Relaxed structures from a DFT study of monolayer WS2 on a polar monolayer of CuInP2Se6; 2×2 on 1×1 cells, the polar layer strained to fit

They can include metastable forms, forms that only their symmetry keeps from distorting, and reference structures, such as a clean host or a free molecule. Many lattices were held, and may come from another functional.

A free-standing sheet (1 Cu, 1 In, 2 P and 6 Se atoms), relaxed in r2SCAN+rVV10:
10
Lattice="5.4963 -3.1733 0 5.4963 3.1733 0 0 0 18" pbc="T T F"
Se 5.348 -1.083 7.243
Se 1.885 -0.917 7.243
Se 3.76 2 7.243
P 0 0 7.823
In 7.328 0 8.728
P 0 0 10.075
Cu 3.664 0 10.299
Se 7.222 -1.977 10.762
Se 9.094 0.896 10.762
Se 5.67 1.081 10.762

A free-standing sheet (1 Cu, 1 In, 2 P and 6 Se atoms), relaxed in rev-vdW-DF2:
10
Lattice="5.4909 -3.1702 0 5.4909 3.1702 0 0 0 18" pbc="T T F"
Se 5.289 -1.055 7.226
Se 1.932 -0.883 7.226
Se 3.76 1.938 7.226
P 0 0 7.806
In 7.321 0 8.694
P 0 0 10.08
Cu 3.661 0 10.321
Se 7.219 -1.94 10.78
Se 9.053 0.881 10.78
Se 5.692 1.059 10.78

A free-standing sheet (1 Cu, 1 In, 2 P, 8 S, 6 Se and 4 W atoms), loosely relaxed in rev-vdW-DF2:
22
Lattice="5.4909 -3.1702 0 5.4909 3.1702 0 0 0 24" pbc="T T F"
Se 5.597 -1.239 6.982
Se 9.257 -0.874 6.982
Se 7.11 2.113 6.982
P 7.321 0 7.564
In 3.661 0 8.429
P 7.321 0 9.843
Cu 0 0 10.15
Se 3.55 -1.92 10.537
Se 5.378 0.864 10.537
Se 2.053 1.055 10.537
S 6.4 -1.581 13.865
S 3.661 0 13.862
S 9.151 -0.007 13.865
S 6.412 1.588 13.865
W 2.749 -1.586 15.443
W 0 0 15.444
W 5.49 0.003 15.443
W 2.743 1.583 15.443
S 6.404 -1.583 17.022
S 3.661 0 17.022
S 9.151 -0.003 17.022
S 6.409 1.586 17.022

A free-standing sheet (1 Cu, 1 In, 2 P, 8 S, 6 Se and 4 W atoms), loosely relaxed in rev-vdW-DF2:
22
Lattice="5.4909 -3.1702 0 5.4909 3.1702 0 0 0 24" pbc="T T F"
Se 5.591 -1.236 6.987
Se 9.257 -0.88 6.987
Se 7.116 2.117 6.987
P 7.321 0 7.559
In 3.661 0 8.452
P 7.321 0 9.832
Cu 0 0 10.17
Se 3.544 -1.932 10.552
Se 5.392 0.865 10.552
Se 2.045 1.067 10.552
S 4.584 -1.582 13.863
S 1.829 -0.008 13.863
S 7.321 0 13.857
S 4.569 1.591 13.863
W 6.41 -1.586 15.441
W 3.661 0 15.44
W 9.15 0.004 15.441
W 6.403 1.582 15.441
S 4.579 -1.583 17.019
S 1.831 -0.004 17.019
S 7.321 0 17.02
S 4.573 1.587 17.019

A free-standing sheet (1 Cu, 1 In, 2 P, 8 S, 6 Se and 4 W atoms), loosely relaxed in rev-vdW-DF2:
22
Lattice="5.4909 -3.1702 0 5.4909 3.1702 0 0 0 24" pbc="T T F"
Se 5.594 -1.235 6.901
Se 9.254 -0.879 6.901
Se 7.116 2.114 6.901
P 7.321 0 7.482
In 3.661 0 8.359
P 7.321 0 9.763
Cu 0 0 10.018
Se 3.56 -1.932 10.455
Se 5.384 0.879 10.455
Se 2.037 1.053 10.455
S 8.241 -1.581 13.946
S 0 0 13.938
S 5.492 -0.006 13.946
S 8.231 1.588 13.946
W 4.573 -1.587 15.523
W 1.83 0.003 15.523
W 7.321 0 15.525
W 4.579 1.584 15.523
S 2.743 -1.583 17.103
S 0 0 17.101
S 5.49 -0.003 17.103
S 2.748 1.586 17.103

A free-standing sheet (1 Cu, 1 In, 2 P, 8 S, 6 Se and 4 W atoms), loosely relaxed in rev-vdW-DF2:
22
Lattice="5.4909 -3.1702 0 5.4909 3.1702 0 0 0 24" pbc="T T F"
Se 5.593 -1.234 6.903
Se 9.254 -0.88 6.903
Se 7.116 2.114 6.903
P 7.321 0 7.484
In 3.661 0 8.363
P 7.321 0 9.764
Cu 0 0 10.021
Se 3.559 -1.933 10.459
Se 5.386 0.879 10.459
Se 2.037 1.054 10.459
S 2.739 -1.582 13.944
S 0 0 13.935
S 5.491 -0.007 13.944
S 2.751 1.589 13.944
W 6.409 -1.587 15.521
W 3.661 0 15.522
W 9.152 0.003 15.521
W 6.403 1.584 15.521
S 2.743 -1.584 17.1
S 0 0 17.098
S 5.491 -0.003 17.1
S 2.748 1.587 17.1

A free-standing sheet (1 Cu, 1 In, 2 P, 8 S, 6 Se and 4 W atoms), loosely relaxed in rev-vdW-DF2:
22
Lattice="5.4909 -3.1702 0 5.4909 3.1702 0 0 0 24" pbc="T T F"
Se 5.597 -1.24 6.981
Se 9.257 -0.873 6.981
Se 7.11 2.113 6.981
P 7.321 0 7.563
In 3.661 0 8.427
P 7.321 0 9.842
Cu 0 0 10.138
Se 3.552 -1.92 10.534
Se 5.378 0.866 10.534
Se 2.052 1.054 10.534
S 6.4 -1.583 13.868
S 3.661 0 13.865
S 9.152 -0.007 13.868
S 6.411 1.589 13.868
W 4.573 -1.586 15.446
W 1.831 0.003 15.446
W 7.321 0 15.445
W 4.578 1.583 15.446
S 6.404 -1.583 17.024
S 3.661 0 17.025
S 9.151 -0.003 17.024
S 6.409 1.586 17.024

A free-standing sheet (1 Cu, 1 In, 2 P, 8 S, 6 Se and 4 W atoms), relaxed in r2SCAN+rVV10:
22
Lattice="5.4963 -3.1733 0 5.4963 3.1733 0 0 0 24" pbc="T T F"
Se 5.594 -1.177 6.982
Se 9.216 -0.914 6.982
Se 7.176 2.091 6.982
P 7.328 0 7.559
In 3.664 0 8.46
P 7.328 0 9.81
Cu 0 0 10.14
Se 3.545 -1.967 10.511
Se 5.427 0.88 10.511
Se 2.021 1.087 10.511
S 4.587 -1.583 13.888
S 1.832 -0.007 13.888
S 7.328 0 13.882
S 4.574 1.591 13.888
W 8.241 -1.588 15.451
W 0 0 15.453
W 5.497 0.004 15.451
W 8.247 1.584 15.451
S 4.583 -1.585 17.016
S 1.833 -0.003 17.016
S 7.328 0 17.016
S 4.577 1.588 17.016

A free-standing sheet (1 Cu, 1 In, 2 P, 8 S, 6 Se and 4 W atoms), loosely relaxed in rev-vdW-DF2:
22
Lattice="5.4909 -3.1702 0 5.4909 3.1702 0 0 0 24" pbc="T T F"
Se 3.862 -2.114 6.969
Se 1.729 0.882 6.969
Se 5.39 1.232 6.969
Cu 7.321 0 7.437
P 3.661 0 7.662
In 0 0 9.06
P 3.661 0 9.936
Se 8.952 -1.06 10.535
Se 5.587 -0.883 10.535
Se 7.424 1.943 10.535
S 6.415 -1.589 13.884
S 3.661 0 13.878
S 9.15 0.009 13.884
S 6.399 1.579 13.884
W 2.742 -1.582 15.461
W 0 0 15.461
W 5.49 -0.005 15.461
W 2.75 1.587 15.461
S 6.409 -1.587 17.04
S 3.661 0 17.04
S 9.152 0.004 17.04
S 6.403 1.583 17.04

A free-standing sheet (1 Cu, 1 In, 2 P, 8 S, 6 Se and 4 W atoms), loosely relaxed in rev-vdW-DF2:
22
Lattice="5.4909 -3.1702 0 5.4909 3.1702 0 0 0 24" pbc="T T F"
Se 3.863 -2.111 6.935
Se 1.731 0.88 6.935
Se 5.388 1.231 6.935
Cu 7.321 0 7.394
P 3.661 0 7.636
In 0 0 9.022
P 3.661 0 9.917
Se 8.931 -1.048 10.482
Se 5.608 -0.87 10.482
Se 7.424 1.919 10.482
S 4.569 -1.59 13.911
S 1.83 0.009 13.911
S 7.321 0 13.905
S 4.584 1.581 13.911
W 6.402 -1.583 15.489
W 3.661 0 15.489
W 9.151 -0.004 15.489
W 6.41 1.587 15.489
S 4.573 -1.587 17.068
S 1.83 0.004 17.068
S 7.321 0 17.067
S 4.579 1.583 17.068

A free-standing sheet (1 Cu, 1 In, 2 P, 8 S, 6 Se and 4 W atoms), loosely relaxed in rev-vdW-DF2:
22
Lattice="5.4909 -3.1702 0 5.4909 3.1702 0 0 0 24" pbc="T T F"
Se 3.859 -2.109 6.921
Se 1.735 0.883 6.921
Se 5.388 1.226 6.921
Cu 7.321 0 7.392
P 3.661 0 7.626
In 0 0 8.999
P 3.661 0 9.909
Se 8.964 -1.049 10.488
Se 5.591 -0.898 10.488
Se 7.408 1.948 10.488
S 2.753 -1.589 13.927
S 0 0 13.915
S 5.491 0.008 13.927
S 2.738 1.581 13.927
W 4.58 -1.584 15.503
W 1.829 -0.004 15.503
W 7.321 0 15.506
W 4.573 1.588 15.503
S 2.749 -1.586 17.082
S 0 0 17.081
S 5.49 0.003 17.082
S 2.743 1.583 17.082

A free-standing sheet (1 Cu, 1 In, 2 P, 8 S, 6 Se and 4 W atoms), loosely relaxed in rev-vdW-DF2:
22
Lattice="5.4909 -3.1702 0 5.4909 3.1702 0 0 0 24" pbc="T T F"
Se 3.863 -2.111 6.938
Se 1.731 0.88 6.938
Se 5.388 1.231 6.938
Cu 7.321 0 7.396
P 3.661 0 7.636
In 0 0 9.026
P 3.661 0 9.916
Se 8.931 -1.05 10.484
Se 5.607 -0.869 10.484
Se 7.426 1.919 10.484
S 4.568 -1.59 13.909
S 1.83 0.009 13.909
S 7.321 0 13.903
S 4.584 1.581 13.909
W 2.742 -1.583 15.487
W 0 0 15.489
W 5.491 -0.004 15.487
W 2.749 1.587 15.487
S 4.572 -1.587 17.066
S 1.831 0.004 17.066
S 7.321 0 17.065
S 4.579 1.583 17.066

A free-standing sheet (1 Cu, 1 In, 2 P, 8 S, 6 Se and 4 W atoms), loosely relaxed in rev-vdW-DF2:
22
Lattice="5.4909 -3.1702 0 5.4909 3.1702 0 0 0 24" pbc="T T F"
Se 3.859 -2.109 6.918
Se 1.735 0.883 6.918
Se 5.388 1.226 6.918
Cu 7.321 0 7.387
P 3.661 0 7.623
In 0 0 8.996
P 3.661 0 9.907
Se 8.962 -1.048 10.483
Se 5.593 -0.897 10.483
Se 7.408 1.945 10.483
S 8.229 -1.588 13.93
S 0 0 13.919
S 5.492 0.008 13.93
S 8.243 1.58 13.93
W 6.402 -1.584 15.506
W 3.661 0 15.507
W 9.153 -0.004 15.506
W 6.409 1.589 15.506
S 2.748 -1.587 17.085
S 0 0 17.085
S 5.491 0.003 17.085
S 2.742 1.584 17.085

A free-standing sheet (1 Cu, 1 In, 2 P, 8 S, 6 Se and 4 W atoms), relaxed in r2SCAN+rVV10:
22
Lattice="5.4963 -3.1733 0 5.4963 3.1733 0 0 0 24" pbc="T T F"
Se 3.836 -2.094 6.961
Se 1.765 0.898 6.961
Se 5.392 1.196 6.961
Cu 7.328 0 7.437
P 3.664 0 7.642
In 0 0 8.998
P 3.664 0 9.894
Se 9.017 -1.087 10.488
Se 5.543 -0.919 10.488
Se 7.425 2.006 10.488
S 6.419 -1.591 13.913
S 3.664 0 13.907
S 9.161 0.008 13.913
S 6.405 1.583 13.913
W 4.583 -1.584 15.476
W 1.833 -0.004 15.476
W 7.328 0 15.477
W 4.577 1.588 15.476
S 6.415 -1.589 17.041
S 3.664 0 17.041
S 9.161 0.003 17.041
S 6.409 1.585 17.041

A free-standing sheet (1 Cu, 1 In, 2 P, 8 S, 6 Se and 4 W atoms), relaxed in rev-vdW-DF2:
22
Lattice="5.4909 -3.1702 0 5.4909 3.1702 0 0 0 24" pbc="T T F"
Se 5.591 -1.236 6.989
Se 9.256 -0.88 6.989
Se 7.116 2.116 6.989
P 7.321 0 7.563
In 3.661 0 8.453
P 7.321 0 9.837
Cu 0 0 10.183
Se 3.544 -1.931 10.556
Se 5.391 0.865 10.556
Se 2.047 1.066 10.556
S 4.583 -1.581 13.86
S 1.83 -0.008 13.86
S 7.321 0 13.853
S 4.569 1.589 13.86
W 8.232 -1.586 15.437
W 0 0 15.438
W 5.492 0.004 15.437
W 8.239 1.582 15.437
S 4.579 -1.583 17.016
S 1.831 -0.004 17.016
S 7.321 0 17.016
S 4.572 1.586 17.016

A free-standing sheet (1 Cu, 1 In, 2 P, 8 S, 6 Se and 4 W atoms), relaxed in rev-vdW-DF2:
22
Lattice="5.4909 -3.1702 0 5.4909 3.1702 0 0 0 24" pbc="T T F"
Se 3.862 -2.113 6.966
Se 1.73 0.882 6.966
Se 5.39 1.231 6.966
Cu 7.321 0 7.435
P 3.661 0 7.659
In 0 0 9.056
P 3.661 0 9.933
Se 8.955 -1.061 10.533
Se 5.586 -0.885 10.533
Se 7.423 1.946 10.533
S 6.413 -1.59 13.886
S 3.661 0 13.88
S 9.152 0.009 13.886
S 6.398 1.581 13.886
W 4.579 -1.582 15.463
W 1.831 -0.004 15.463
W 7.321 0 15.464
W 4.572 1.587 15.463
S 6.409 -1.587 17.042
S 3.661 0 17.042
S 9.152 0.004 17.042
S 6.403 1.584 17.042

A free-standing sheet (1 Cu, 1 In, 2 P and 6 Se atoms), relaxed in optB86b-vdW:
10
Lattice="5.4878 -3.1684 0 5.4878 3.1684 0 0 0 18" pbc="T T F"
Se 5.287 -1.052 7.232
Se 1.933 -0.884 7.232
Se 3.756 1.936 7.232
P 0 0 7.809
In 7.317 0 8.704
P 0 0 10.08
Cu 3.659 0 10.27
Se 7.22 -1.944 10.778
Se 9.049 0.887 10.778
Se 5.682 1.056 10.778

A free-standing sheet (1 Cu, 1 In, 2 P, 8 S, 6 Se and 4 W atoms), relaxed in optB86b-vdW:
22
Lattice="5.4878 -3.1684 0 5.4878 3.1684 0 0 0 24" pbc="T T F"
Se 5.586 -1.236 6.987
Se 9.253 -0.881 6.987
Se 7.112 2.117 6.987
P 7.317 0 7.558
In 3.659 0 8.452
P 7.317 0 9.83
Cu 0 0 10.146
Se 3.545 -1.932 10.547
Se 5.388 0.868 10.547
Se 2.042 1.064 10.547
S 4.58 -1.58 13.858
S 1.829 -0.008 13.858
S 7.317 0 13.851
S 4.566 1.588 13.858
W 8.228 -1.585 15.436
W 0 0 15.437
W 5.489 0.004 15.436
W 8.235 1.581 15.436
S 4.576 -1.582 17.015
S 1.83 -0.003 17.015
S 7.317 0 17.015
S 4.57 1.585 17.015

A free-standing sheet (1 Cu, 1 In, 2 P, 8 S, 6 Se and 4 W atoms), relaxed in optB86b-vdW:
22
Lattice="5.4878 -3.1684 0 5.4878 3.1684 0 0 0 24" pbc="T T F"
Se 3.853 -2.114 6.965
Se 1.73 0.889 6.965
Se 5.392 1.225 6.965
Cu 7.317 0 7.483
P 3.659 0 7.656
In 0 0 9.044
P 3.659 0 9.928
Se 8.951 -1.058 10.523
Se 5.584 -0.886 10.523
Se 7.416 1.944 10.523
S 6.41 -1.589 13.885
S 3.659 0 13.879
S 9.147 0.009 13.885
S 6.395 1.58 13.885
W 4.577 -1.581 15.463
W 1.83 -0.004 15.463
W 7.317 0 15.464
W 4.569 1.586 15.463
S 6.405 -1.586 17.042
S 3.659 0 17.042
S 9.147 0.004 17.042
S 6.399 1.583 17.042
